Relaxed point defects in Y6Pt7Zn (R-3)

Each is one defect in a periodic cell, named by the atoms that it adds and removes. Nearby atoms may have rearranged, and its site needn't be the most stable one. Unless it was free, the lattice is the bulk crystal's, which may come from another functional.

One interstitial He atom (HePt7Y6Zn), relaxed in r2SCAN with the lattice free:
15
Lattice="-0.2983 0.4626 5.8555 5.996 -3.9099 9.1106 6.415 2.9169 -9.795" pbc="T T T"
Pt 6.359 2.6 -4.712
Y 4.775 1.288 -2.785
Pt 4.132 1.39 0.072
Y 7.404 0.682 0.346
Y 2.359 -0.66 1.179
Pt 9.881 -0.588 1.264
Pt 5.133 -0.823 1.73
Pt 7.111 0.356 3.42
Pt 2.429 0.005 3.989
Y 9.897 0.078 4.06
Y 4.858 -1.252 4.897
Pt 7.999 -1.891 5.318
Y 7.43 -1.857 8.178
He 5.532 -2.337 9.441
Zn 5.971 -3.324 11.812
